Relaxed structures from a DFT study of these cases:
- (tert-butylimido)tris(dimethylamido)tantalum adsorbed on bare Ru(0001)
- the reaction Ta(NtBu)(NMe2)3 → Ta(NtBu)(NMe2)2* + NMe2* (Ta(NtBu)(NMe2)3 = (tert-butylimido)tris(dimethylamido)tantalum) on bare Ru(0001)
- the reaction Ta(NtBu)(NMe2)3 → C10H26N4Ta* + H* (by C-H scission; Ta(NtBu)(NMe2)3 = (tert-butylimido)tris(dimethylamido)tantalum) on bare Ru(0001)
- the reaction Ta(NtBu)(NMe2)3 → Ta(NMe2)3* + NtBu* (Ta(NtBu)(NMe2)3 = (tert-butylimido)tris(dimethylamido)tantalum) on bare Ru(0001)

They can include metastable forms and reference structures, such as a clean host or a free molecule. Learned potentials proposed many of the starting structures, and made any amorphous part.

A slab (C10H27N4Ru64Ta), relaxed in r2SCAN+rVV10 with the first 32 atoms held:
106
Lattice="10.788 0 0 -5.394 9.3427 0 0 0 30" pbc="T T F"
Ru 0 1.557 6
Ru 2.697 1.557 6
Ru 5.394 1.557 6
Ru 8.091 1.557 6
Ru -1.348 3.893 6
Ru 1.348 3.893 6
Ru 4.045 3.893 6
Ru 6.743 3.893 6
Ru -2.697 6.228 6
Ru 0 6.228 6
Ru 2.697 6.228 6
Ru 5.394 6.228 6
Ru -4.045 8.564 6
Ru -1.348 8.564 6
Ru 1.348 8.564 6
Ru 4.045 8.564 6
Ru 1.348 0.779 8.126
Ru 4.045 0.779 8.126
Ru 6.743 0.779 8.126
Ru 9.44 0.779 8.126
Ru 0 3.114 8.126
Ru 2.697 3.114 8.126
Ru 5.394 3.114 8.126
Ru 8.091 3.114 8.126
Ru -1.348 5.45 8.126
Ru 1.348 5.45 8.126
Ru 4.045 5.45 8.126
Ru 6.743 5.45 8.126
Ru -2.697 7.786 8.126
Ru 0 7.786 8.126
Ru 2.697 7.786 8.126
Ru 5.394 7.786 8.126
Ru 5.395 1.555 10.248
Ru 8.089 1.555 10.247
Ru 4.036 3.891 10.239
Ru -2.708 6.228 10.242
Ru 0.002 6.234 10.242
Ru 5.4 6.24 10.206
Ru -0.005 1.559 10.259
Ru 2.692 1.565 10.253
Ru -1.349 3.892 10.258
Ru 1.354 3.901 10.281
Ru 6.743 3.899 10.25
Ru 2.682 6.223 10.26
Ru -4.039 8.574 10.258
Ru -1.345 8.57 10.257
Ru 1.356 8.555 10.265
Ru 4.032 8.561 10.256
Ru 4.044 0.742 12.283
Ru 1.352 0.772 12.29
Ru 6.748 0.784 12.291
Ru 9.424 0.797 12.294
Ru -0.023 3.078 12.299
Ru 5.428 3.122 12.296
Ru 8.087 3.106 12.293
Ru -1.401 5.458 12.283
Ru 4.07 5.451 12.29
Ru 6.713 5.453 12.29
Ru -2.719 7.804 12.28
Ru -0.009 7.815 12.286
Ru 5.42 7.784 12.284
Ru 2.751 3.099 12.406
Ru 1.229 5.419 12.423
Ru 2.714 7.8 12.427
H -1.766 5.91 14.318
H 5.283 3.248 14.409
N 3.143 3.218 14.549
N 1.116 5.35 14.524
H 5.1 7.829 14.544
H -0.875 3.499 14.607
Ta 3.036 5.474 14.577
N 2.969 7.729 14.594
H 9.667 0.064 14.723
H 4.551 1.632 14.724
H -0.747 7.288 14.816
H 1.174 2.615 14.934
C 4.457 2.711 14.927
H 6.12 5.238 14.904
H 7.337 0.202 14.975
H 0.941 8.084 15.035
C 4.234 8.337 15.002
C -1.11 6.306 15.125
H 2.377 1.343 15.155
C 2.175 2.415 15.296
C 1.92 8.484 15.279
C -0.006 5.313 15.484
C -0.703 3.943 15.598
C 5.835 5.456 15.939
H 4.649 2.88 15.997
H -1.795 6.441 15.969
H -1.689 4.077 16.053
N 4.395 5.553 16.085
H 4.369 8.267 16.091
H -0.143 3.243 16.214
H 6.32 6.405 16.219
H 2.229 2.636 16.375
H 2.068 8.448 16.37
H 6.257 4.667 16.582
C 0.532 5.647 16.881
H 0.942 6.656 16.923
H 1.307 4.928 17.158
C 4.066 5.872 17.459
H -0.267 5.571 17.622
H 3.01 6.116 17.572
H 4.646 6.737 17.814
H 4.293 5.036 18.138

A slab (C10H27N4Ru64Ta), relaxed in r2SCAN+rVV10 with the first 32 atoms held:
106
Lattice="10.788 0 0 -5.394 9.3427 0 0 0 30" pbc="T T F"
Ru 0 1.557 6
Ru 2.697 1.557 6
Ru 5.394 1.557 6
Ru 8.091 1.557 6
Ru -1.348 3.893 6
Ru 1.348 3.893 6
Ru 4.045 3.893 6
Ru 6.743 3.893 6
Ru -2.697 6.228 6
Ru 0 6.228 6
Ru 2.697 6.228 6
Ru 5.394 6.228 6
Ru -4.045 8.564 6
Ru -1.348 8.564 6
Ru 1.348 8.564 6
Ru 4.045 8.564 6
Ru 1.348 0.779 8.126
Ru 4.045 0.779 8.126
Ru 6.743 0.779 8.126
Ru 9.44 0.779 8.126
Ru 0 3.114 8.126
Ru 2.697 3.114 8.126
Ru 5.394 3.114 8.126
Ru 8.091 3.114 8.126
Ru -1.348 5.45 8.126
Ru 1.348 5.45 8.126
Ru 4.045 5.45 8.126
Ru 6.743 5.45 8.126
Ru -2.697 7.786 8.126
Ru 0 7.786 8.126
Ru 2.697 7.786 8.126
Ru 5.394 7.786 8.126
Ru -1.356 3.889 10.239
Ru 1.358 3.897 10.207
Ru -2.7 6.235 10.248
Ru 2.688 6.223 10.241
Ru -1.353 8.568 10.246
Ru 4.048 8.567 10.242
Ru -0.016 1.549 10.261
Ru 2.684 1.549 10.255
Ru 5.391 1.556 10.258
Ru 8.099 1.562 10.28
Ru 4.056 3.899 10.258
Ru 6.744 3.889 10.252
Ru 0.002 6.228 10.25
Ru 5.398 6.23 10.258
Ru -4.052 8.579 10.264
Ru 1.346 8.566 10.257
Ru 4.052 0.761 12.292
Ru 6.698 0.783 12.297
Ru 0.007 3.143 12.291
Ru 2.705 3.142 12.285
Ru 5.386 3.126 12.29
Ru 1.333 5.431 12.291
Ru 4.048 5.429 12.28
Ru -1.329 5.483 12.296
Ru 6.709 5.472 12.284
Ru 2.673 7.742 12.282
Ru -2.693 7.792 12.291
Ru -0.012 7.791 12.294
Ru 5.413 7.77 12.286
Ru 9.352 0.693 12.424
Ru 1.367 0.794 12.427
Ru 8.1 3.174 12.407
H 2.958 7.173 14.325
H -1.332 5.287 14.438
N 9.244 0.627 14.526
H 2.562 2.894 14.507
N 1.436 1.08 14.59
Ta -0.499 2.242 14.58
N 8.379 3.439 14.553
H 1.268 9.101 14.6
H 3.536 1.403 14.721
H -3.1 5.444 14.73
H 4.649 7.407 14.828
H 6.893 2.008 14.917
C -2.209 4.83 14.944
H 0.867 5.01 14.876
C 2.582 1.896 14.983
H -2.87 8.652 15.005
H 6.361 3.677 15.137
C 3.613 7.561 15.135
H -4.633 8.486 15.067
C 7.199 2.979 15.285
C -3.807 9.151 15.299
C 3.272 9.008 15.487
C 1.735 9.054 15.595
C 0.88 4.683 15.922
H -1.986 4.904 16.019
H 3.402 6.899 15.982
H 2.58 2.078 16.068
N 0.235 3.394 16.086
H 1.379 8.132 16.062
H 6.779 0.547 16.196
H 1.935 4.638 16.239
H 7.406 2.917 16.366
H -3.768 9.319 16.387
H 0.389 5.463 16.526
H 4.899 9.21 16.931
C 3.816 9.324 16.885
H 8.94 1.004 17.162
C 0.307 2.991 17.474
H -0.051 1.972 17.618
H 3.369 8.654 17.624
H 1.343 3.033 17.846
H -0.289 3.653 18.121

A slab (C10H27N4Ru64Ta), relaxed in r2SCAN+rVV10 with the first 32 atoms held:
106
Lattice="10.788 0 0 -5.394 9.3427 0 0 0 30" pbc="T T F"
Ru 0 1.557 6
Ru 2.697 1.557 6
Ru 5.394 1.557 6
Ru 8.091 1.557 6
Ru -1.348 3.893 6
Ru 1.348 3.893 6
Ru 4.045 3.893 6
Ru 6.743 3.893 6
Ru -2.697 6.228 6
Ru 0 6.228 6
Ru 2.697 6.228 6
Ru 5.394 6.228 6
Ru -4.045 8.564 6
Ru -1.348 8.564 6
Ru 1.348 8.564 6
Ru 4.045 8.564 6
Ru 1.348 0.779 8.126
Ru 4.045 0.779 8.126
Ru 6.743 0.779 8.126
Ru 9.44 0.779 8.126
Ru 0 3.114 8.126
Ru 2.697 3.114 8.126
Ru 5.394 3.114 8.126
Ru 8.091 3.114 8.126
Ru -1.348 5.45 8.126
Ru 1.348 5.45 8.126
Ru 4.045 5.45 8.126
Ru 6.743 5.45 8.126
Ru -2.697 7.786 8.126
Ru 0 7.786 8.126
Ru 2.697 7.786 8.126
Ru 5.394 7.786 8.126
Ru 5.393 1.56 10.246
Ru 8.089 1.559 10.245
Ru 1.347 3.891 10.24
Ru 6.739 3.893 10.245
Ru -0.003 6.23 10.24
Ru 2.697 6.231 10.239
Ru 0.003 1.545 10.254
Ru 2.69 1.545 10.252
Ru -1.348 3.896 10.254
Ru 4.04 3.896 10.253
Ru -2.706 6.242 10.252
Ru 5.401 6.241 10.253
Ru -4.048 8.565 10.302
Ru -1.365 8.567 10.254
Ru 1.346 8.562 10.254
Ru 4.058 8.568 10.252
Ru 4.076 0.796 12.281
Ru 6.738 0.794 12.286
Ru 9.406 0.8 12.283
Ru -0.016 3.14 12.282
Ru 2.705 3.141 12.282
Ru 5.405 3.11 12.286
Ru 8.076 3.108 12.286
Ru -1.335 5.431 12.282
Ru 4.029 5.429 12.281
Ru 6.737 5.416 12.281
Ru 1.345 5.451 12.292
Ru 0.024 7.786 12.281
Ru 2.667 7.785 12.282
Ru 1.344 0.88 12.446
Ru -2.615 7.74 12.447
Ru 5.306 7.737 12.447
N 1.362 1.292 14.596
N -2.269 7.518 14.598
N 4.94 7.548 14.597
H 2.542 3.042 14.727
H -1.341 5.623 14.735
H 2.835 7.694 14.732
H -0.738 1.537 14.843
H 3.469 1.542 14.784
H 0.184 3.038 14.774
H -3.104 5.567 14.78
H 5.778 5.607 14.848
H 4.018 5.655 14.784
H -0.167 7.665 14.781
Ta -4.05 8.567 14.845
H -1.006 9.214 14.848
H 3.669 9.248 14.78
C 0.199 1.997 15.149
C 2.539 2.003 15.111
C -2.243 6.144 15.113
C 3.737 8.213 15.112
C 4.912 6.19 15.155
C -1.077 8.173 15.154
H 0.258 2.021 16.246
H 2.512 2.04 16.207
H -2.204 6.149 16.21
H 3.72 8.175 16.209
H 4.866 6.233 16.251
H -1.09 8.109 16.25
N -4.048 8.568 16.658
C -4.047 8.571 18.09
H 10.183 0.166 18.214
H 3.135 0.452 18.207
H 6.905 6.411 18.218
H 1.624 1.372 18.298
H -2.33 7.258 18.301
H 4.746 7.74 18.305
C 2.119 0.45 18.609
C -3.375 7.293 18.614
C 5.299 8.63 18.614
H 2.176 0.442 19.7
H -3.408 7.254 19.706
H 5.281 8.683 19.706

A slab (C10H27N4Ru64Ta), relaxed in r2SCAN+rVV10 with the first 32 atoms held:
106
Lattice="10.788 0 0 -5.394 9.3427 0 0 0 30" pbc="T T F"
Ru 0 1.557 6
Ru 2.697 1.557 6
Ru 5.394 1.557 6
Ru 8.091 1.557 6
Ru -1.348 3.893 6
Ru 1.348 3.893 6
Ru 4.045 3.893 6
Ru 6.743 3.893 6
Ru -2.697 6.228 6
Ru 0 6.228 6
Ru 2.697 6.228 6
Ru 5.394 6.228 6
Ru -4.045 8.564 6
Ru -1.348 8.564 6
Ru 1.348 8.564 6
Ru 4.045 8.564 6
Ru 1.348 0.779 8.126
Ru 4.045 0.779 8.126
Ru 6.743 0.779 8.126
Ru 9.44 0.779 8.126
Ru 0 3.114 8.126
Ru 2.697 3.114 8.126
Ru 5.394 3.114 8.126
Ru 8.091 3.114 8.126
Ru -1.348 5.45 8.126
Ru 1.348 5.45 8.126
Ru 4.045 5.45 8.126
Ru 6.743 5.45 8.126
Ru -2.697 7.786 8.126
Ru 0 7.786 8.126
Ru 2.697 7.786 8.126
Ru 5.394 7.786 8.126
Ru 2.697 1.558 10.246
Ru 5.39 1.557 10.245
Ru -1.355 3.897 10.242
Ru 1.349 3.894 10.249
Ru 4.042 3.894 10.244
Ru -2.694 6.229 10.239
Ru -0.003 6.226 10.233
Ru 1.363 8.568 10.239
Ru -0.019 1.539 10.281
Ru 8.104 1.541 10.272
Ru 6.745 3.89 10.254
Ru 2.711 6.243 10.261
Ru 5.381 6.241 10.256
Ru -4.066 8.566 10.251
Ru -1.351 8.565 10.251
Ru 4.045 8.564 10.28
Ru 1.382 0.792 12.285
Ru 4.035 0.806 12.278
Ru 6.721 0.815 12.282
Ru 0.002 3.133 12.306
Ru 2.727 3.112 12.282
Ru 5.379 3.101 12.286
Ru 8.06 3.124 12.289
Ru 1.346 5.436 12.272
Ru 4.034 5.416 12.289
Ru 6.757 5.421 12.288
Ru -1.362 5.468 12.273
Ru -2.677 7.794 12.272
Ru -0.021 7.785 12.276
Ru 9.435 0.844 12.473
Ru 2.611 7.733 12.458
Ru 5.479 7.725 12.487
H -0.577 3.644 14.107
H -0.021 7.829 14.318
H 6.986 5.63 14.394
H 1.188 5.667 14.522
H -2.708 7.855 14.497
N 9.549 0.919 14.604
N 5.98 7.502 14.626
N 2.095 7.588 14.582
H 6.296 -0.001 14.691
H 0.844 2.589 14.672
H 7.913 3.063 14.715
Ta 4.06 8.377 14.689
H -3.71 9.31 14.786
H 5.254 5.519 14.854
H 2.918 5.66 14.929
C 0.847 8.268 14.889
C -0.098 3.07 14.95
C 6.165 6.1 14.997
C -3.613 8.248 15.018
C 1.989 6.213 15.07
C -1.103 2.068 15.505
C 8.325 2.744 15.685
H 0.126 3.86 15.673
H 0.548 8.107 15.934
H 6.5 5.995 16.036
H 7.607 2.051 16.131
H 1.715 6.199 16.133
H -3.403 8.135 16.092
H 8.408 3.629 16.323
N 3.998 8.004 16.724
H 0.38 1.108 16.775
C -0.567 1.644 16.879
H 2.059 8.828 16.939
H 5.983 7.444 17.173
H 9.517 1.001 17.398
H -0.395 2.533 17.49
C 2.807 8.284 17.51
C 5.031 7.616 17.66
H 2.349 7.367 17.913
H 4.759 6.697 18.203
H 5.187 8.399 18.419
H 3.054 8.908 18.382

A slab (C10H27N4Ru64Ta), relaxed in r2SCAN+rVV10 with the first 32 atoms held:
106
Lattice="10.788 0 0 -5.394 9.3427 0 0 0 30" pbc="T T F"
Ru 0 1.557 6
Ru 2.697 1.557 6
Ru 5.394 1.557 6
Ru 8.091 1.557 6
Ru -1.348 3.893 6
Ru 1.348 3.893 6
Ru 4.045 3.893 6
Ru 6.743 3.893 6
Ru -2.697 6.228 6
Ru 0 6.228 6
Ru 2.697 6.228 6
Ru 5.394 6.228 6
Ru -4.045 8.564 6
Ru -1.348 8.564 6
Ru 1.348 8.564 6
Ru 4.045 8.564 6
Ru 1.348 0.779 8.126
Ru 4.045 0.779 8.126
Ru 6.743 0.779 8.126
Ru 9.44 0.779 8.126
Ru 0 3.114 8.126
Ru 2.697 3.114 8.126
Ru 5.394 3.114 8.126
Ru 8.091 3.114 8.126
Ru -1.348 5.45 8.126
Ru 1.348 5.45 8.126
Ru 4.045 5.45 8.126
Ru 6.743 5.45 8.126
Ru -2.697 7.786 8.126
Ru 0 7.786 8.126
Ru 2.697 7.786 8.126
Ru 5.394 7.786 8.126
Ru 2.696 1.564 10.239
Ru 5.39 1.559 10.25
Ru 8.087 1.556 10.246
Ru 1.347 3.889 10.242
Ru 4.04 3.895 10.233
Ru 6.75 3.906 10.239
Ru 1.347 8.568 10.246
Ru 4.044 8.565 10.244
Ru -0.004 1.564 10.255
Ru -1.358 3.917 10.272
Ru -2.7 6.232 10.28
Ru -0.029 6.224 10.281
Ru 2.696 6.233 10.25
Ru 5.411 6.237 10.262
Ru -1.358 8.549 10.25
Ru -4.044 8.55 10.256
Ru 1.327 0.812 12.286
Ru 4.059 0.797 12.273
Ru 6.76 0.762 12.278
Ru 9.417 0.779 12.287
Ru -0.01 3.089 12.29
Ru 2.701 3.1 12.273
Ru 5.38 3.103 12.275
Ru 8.108 3.084 12.28
Ru 1.363 5.45 12.306
Ru 4.029 5.46 12.272
Ru 0.025 7.812 12.284
Ru 2.707 7.818 12.282
Ru 5.356 7.799 12.291
Ru -1.299 5.421 12.474
Ru 6.65 5.408 12.461
Ru -2.712 7.897 12.483
H 1.52 4.698 14.108
H 5.425 3.074 14.321
H 1.624 0.903 14.399
H 4.095 0.743 14.475
H 4.149 5.198 14.52
N 6.267 5.03 14.586
N -1.172 5.487 14.607
N -2.649 8.439 14.621
H -0.14 2.993 14.704
H 7.197 3.123 14.689
Ta -2.855 6.339 14.688
H 1.317 6.451 14.687
H -0.536 8.492 14.774
H -4.731 8.798 14.849
C 6.238 3.609 14.891
H 5.003 6.701 14.937
C 1.26 5.393 14.956
C -1.408 9.107 15.003
C -3.773 9.296 14.997
C 5.019 5.62 15.073
C -0.112 5.021 15.506
C -0.21 3.504 15.676
H 2.053 5.184 15.679
H 5.952 3.427 15.936
H 1.696 0.289 16.039
H 3.998 0.014 16.074
H -1.171 3.229 16.118
H 4.868 5.383 16.134
H 0.596 3.128 16.313
N -3.21 6.482 16.724
H -0.202 6.777 16.786
H 7.285 4.397 16.947
C -0.214 5.689 16.884
H -2.666 8.473 17.165
H -1.125 5.399 17.397
C 7.211 5.319 17.516
H 0.64 5.388 17.496
C -3.009 7.571 17.655
H 6.193 5.401 17.928
H -3.935 7.812 18.2
H -2.908 5.211 18.383
H -2.256 7.304 18.414

A slab (C10H27N4Ru64Ta), relaxed in r2SCAN+rVV10 with the first 32 atoms held:
106
Lattice="10.788 0 0 -5.394 9.3427 0 0 0 30" pbc="T T F"
Ru 0 1.557 6
Ru 2.697 1.557 6
Ru 5.394 1.557 6
Ru 8.091 1.557 6
Ru -1.348 3.893 6
Ru 1.348 3.893 6
Ru 4.045 3.893 6
Ru 6.743 3.893 6
Ru -2.697 6.228 6
Ru 0 6.228 6
Ru 2.697 6.228 6
Ru 5.394 6.228 6
Ru -4.045 8.564 6
Ru -1.348 8.564 6
Ru 1.348 8.564 6
Ru 4.045 8.564 6
Ru 1.348 0.779 8.126
Ru 4.045 0.779 8.126
Ru 6.743 0.779 8.126
Ru 9.44 0.779 8.126
Ru 0 3.114 8.126
Ru 2.697 3.114 8.126
Ru 5.394 3.114 8.126
Ru 8.091 3.114 8.126
Ru -1.348 5.45 8.126
Ru 1.348 5.45 8.126
Ru 4.045 5.45 8.126
Ru 6.743 5.45 8.126
Ru -2.697 7.786 8.126
Ru 0 7.786 8.126
Ru 2.697 7.786 8.126
Ru 5.394 7.786 8.126
Ru 2.689 1.556 10.243
Ru 8.095 1.554 10.243
Ru -1.344 3.889 10.242
Ru 1.342 3.89 10.242
Ru -2.7 6.237 10.241
Ru -0.001 6.23 10.24
Ru 2.695 6.236 10.241
Ru 5.392 6.237 10.242
Ru -1.357 8.563 10.24
Ru 1.354 8.563 10.242
Ru -0.002 1.543 10.274
Ru 5.393 1.557 10.259
Ru 4.042 3.895 10.258
Ru 6.742 3.894 10.259
Ru -4.06 8.573 10.273
Ru 4.057 8.573 10.274
Ru 4.073 0.78 12.281
Ru 6.71 0.778 12.283
Ru 2.708 3.142 12.281
Ru 5.391 3.116 12.291
Ru 8.073 3.143 12.282
Ru -0.001 3.16 12.282
Ru 4.028 5.426 12.281
Ru 6.756 5.427 12.282
Ru -1.34 5.461 12.287
Ru 1.332 5.458 12.288
Ru -2.664 7.765 12.28
Ru -0.002 7.773 12.287
Ru 2.656 7.768 12.282
Ru 1.415 0.823 12.445
Ru 9.365 0.821 12.448
Ru 5.393 7.707 12.447
N 1.786 1.022 14.602
N 9.004 1.043 14.603
N 5.378 7.283 14.602
H 3.891 0.886 14.741
H 8.069 2.934 14.738
H 4.209 5.528 14.741
H 6.903 0.895 14.782
H 2.709 2.915 14.786
H -0.956 2.997 14.783
H 0.948 2.966 14.832
H 6.556 5.538 14.785
H -3.308 7.038 14.836
H 3.272 7.023 14.778
H -2.33 8.671 14.783
H 2.347 8.688 14.834
Ta 10.784 0.002 14.868
C 2.992 0.362 15.118
C 8.972 2.418 15.117
C 4.203 6.57 15.116
C 7.812 0.385 15.15
C 1.811 2.384 15.152
C 6.544 6.58 15.152
H 3.006 0.396 16.215
H 7.822 0.436 16.248
H 1.846 2.349 16.249
H 8.934 2.414 16.213
H 4.223 6.542 16.213
H 6.493 6.564 16.249
N 10.782 0 16.678
C 10.784 -0.001 18.11
H -0.225 2.154 18.239
H 3.634 8.074 18.238
H -3.422 8.455 18.234
H 1.969 0.882 18.315
H 9.033 1.266 18.319
H 5.168 7.191 18.314
C -0.71 1.259 18.633
C 4.652 8.1 18.631
C -3.954 9.322 18.631
H -0.679 1.298 19.725
H 4.604 8.104 19.723
H -3.932 9.276 19.722

A slab (C10H27N4Ru64Ta), relaxed in r2SCAN+rVV10 with the first 32 atoms held:
106
Lattice="10.788 0 0 -5.394 9.3427 0 0 0 30" pbc="T T F"
Ru 0 1.557 6
Ru 2.697 1.557 6
Ru 5.394 1.557 6
Ru 8.091 1.557 6
Ru -1.348 3.893 6
Ru 1.348 3.893 6
Ru 4.045 3.893 6
Ru 6.743 3.893 6
Ru -2.697 6.228 6
Ru 0 6.228 6
Ru 2.697 6.228 6
Ru 5.394 6.228 6
Ru -4.045 8.564 6
Ru -1.348 8.564 6
Ru 1.348 8.564 6
Ru 4.045 8.564 6
Ru 1.348 0.779 8.126
Ru 4.045 0.779 8.126
Ru 6.743 0.779 8.126
Ru 9.44 0.779 8.126
Ru 0 3.114 8.126
Ru 2.697 3.114 8.126
Ru 5.394 3.114 8.126
Ru 8.091 3.114 8.126
Ru -1.348 5.45 8.126
Ru 1.348 5.45 8.126
Ru 4.045 5.45 8.126
Ru 6.743 5.45 8.126
Ru -2.697 7.786 8.126
Ru 0 7.786 8.126
Ru 2.697 7.786 8.126
Ru 5.394 7.786 8.126
Ru 5.389 1.555 10.243
Ru -2.704 6.224 10.224
Ru 0.006 6.216 10.233
Ru 2.691 6.236 10.237
Ru 5.387 6.237 10.245
Ru -4.047 8.558 10.25
Ru -1.363 8.569 10.244
Ru 1.352 8.571 10.248
Ru 4.038 8.581 10.244
Ru -0.009 1.574 10.266
Ru 2.697 1.561 10.253
Ru 8.099 1.567 10.254
Ru -1.348 3.894 10.263
Ru 1.324 3.9 10.284
Ru 4.037 3.887 10.261
Ru 6.744 3.895 10.251
Ru 1.35 0.745 12.303
Ru 9.424 0.748 12.294
Ru 4.055 0.778 12.292
Ru 6.718 0.77 12.277
Ru 2.718 3.113 12.296
Ru 5.366 3.09 12.281
Ru 4.081 5.436 12.272
Ru -1.359 5.492 12.333
Ru 6.748 5.488 12.284
Ru -2.707 7.757 12.296
Ru -0.054 7.804 12.274
Ru 2.677 7.774 12.346
Ru 5.409 7.786 12.275
Ru 0.056 3.08 12.43
Ru 7.995 3.078 12.425
Ru 1.403 5.522 12.394
N 2.144 6.705 14.092
H 1.767 0.759 14.31
H 3.922 5.518 14.377
Ta -1.394 4.3 14.531
H 0.336 7.769 14.484
H 2.776 3.016 14.573
N 7.741 3.019 14.619
N 0.056 3.072 14.553
H 5.619 3.107 14.706
H 6.962 1.071 14.847
H 6.439 4.685 14.826
H 0.104 0.414 14.939
H 8.738 1.172 14.864
C 3.291 6.274 14.891
C 1.191 7.318 15.012
H -1.897 7.408 14.987
C 6.504 3.633 15.119
H 3.936 7.123 15.149
C 1.059 0.892 15.162
C 7.824 1.673 15.185
C 0.911 2.37 15.509
C 2.293 3.011 15.566
H 1.67 8.122 15.59
H 0.787 6.569 15.708
H 2.96 5.792 15.82
H 2.207 4.042 15.904
H 1.545 0.345 15.976
N -1.797 5.582 16.027
C -2.066 7.007 15.989
H 2.956 2.46 16.24
H 6.458 3.557 16.215
H 7.794 1.712 16.285
H -3.112 7.21 16.261
H -1.424 7.553 16.699
H -0.7 2.015 16.929
C 0.288 2.479 16.907
H 0.197 3.529 17.196
H -2.008 3.962 17.369
C -2.062 5.054 17.354
H 0.916 1.979 17.648
H -3.07 5.34 17.689
H -1.347 5.433 18.098

A slab (C10H27N4Ru64Ta), relaxed in r2SCAN+rVV10 with the first 32 atoms held:
106
Lattice="10.788 0 0 -5.394 9.3427 0 0 0 30" pbc="T T F"
Ru 0 1.557 6
Ru 2.697 1.557 6
Ru 5.394 1.557 6
Ru 8.091 1.557 6
Ru -1.348 3.893 6
Ru 1.348 3.893 6
Ru 4.045 3.893 6
Ru 6.743 3.893 6
Ru -2.697 6.228 6
Ru 0 6.228 6
Ru 2.697 6.228 6
Ru 5.394 6.228 6
Ru -4.045 8.564 6
Ru -1.348 8.564 6
Ru 1.348 8.564 6
Ru 4.045 8.564 6
Ru 1.348 0.779 8.126
Ru 4.045 0.779 8.126
Ru 6.743 0.779 8.126
Ru 9.44 0.779 8.126
Ru 0 3.114 8.126
Ru 2.697 3.114 8.126
Ru 5.394 3.114 8.126
Ru 8.091 3.114 8.126
Ru -1.348 5.45 8.126
Ru 1.348 5.45 8.126
Ru 4.045 5.45 8.126
Ru 6.743 5.45 8.126
Ru -2.697 7.786 8.126
Ru 0 7.786 8.126
Ru 2.697 7.786 8.126
Ru 5.394 7.786 8.126
Ru 2.693 1.564 10.25
Ru 5.39 1.564 10.245
Ru -1.357 3.888 10.241
Ru 1.35 3.893 10.249
Ru -2.693 6.229 10.238
Ru -0.008 6.227 10.219
Ru 2.713 6.233 10.245
Ru -1.349 8.562 10.244
Ru 1.347 8.56 10.224
Ru -0.013 1.541 10.278
Ru 8.099 1.549 10.29
Ru 4.046 3.892 10.25
Ru 6.745 3.891 10.255
Ru 5.384 6.244 10.256
Ru -4.071 8.571 10.253
Ru 4.048 8.569 10.274
Ru 1.385 0.793 12.287
Ru 4.008 0.822 12.276
Ru 6.708 0.774 12.316
Ru 0.01 3.135 12.3
Ru 2.723 3.128 12.287
Ru 5.376 3.12 12.284
Ru 8.065 3.152 12.295
Ru 1.365 5.442 12.269
Ru 4.037 5.419 12.286
Ru 6.745 5.43 12.288
Ru -1.368 5.46 12.285
Ru -2.685 7.796 12.277
Ru 2.66 7.714 12.389
Ru 0 7.849 12.354
Ru 9.448 0.864 12.461
Ru 5.481 7.739 12.479
H -1.305 6.975 13.361
H -0.51 3.688 14.107
H 6.559 0.403 14.247
C 0.832 8.653 14.165
H 0.93 5.942 14.349
N 1.984 7.801 14.428
H 6.918 5.694 14.482
N 9.545 0.967 14.575
H 7.937 3.142 14.628
H 0.863 2.594 14.706
N 5.893 7.556 14.669
H -2.808 7.954 14.735
Ta 3.983 8.431 14.656
H 1.546 0.046 14.854
H 5.18 5.569 14.889
H 0.066 8.582 14.949
C -0.074 3.095 14.96
C 1.601 6.523 15.023
C 6.083 6.159 15.058
C -3.752 8.342 15.149
H 2.48 5.921 15.248
C -1.12 2.115 15.479
C 8.314 2.812 15.612
H 0.148 3.878 15.691
H 1.022 6.688 15.94
H 7.57 2.129 16.03
H 6.378 6.073 16.111
H 8.388 3.698 16.249
H -3.674 8.289 16.244
N 3.719 8.065 16.668
H 1.714 8.754 16.68
H 0.299 1.133 16.804
C -0.648 1.674 16.871
H 9.408 1.028 17.346
H 5.66 7.482 17.254
C 2.475 8.369 17.358
H -0.498 2.554 17.5
C 4.68 7.673 17.676
H 2.074 7.483 17.874
H 2.634 9.129 18.138
H 4.355 6.762 18.203
H 4.797 8.457 18.441
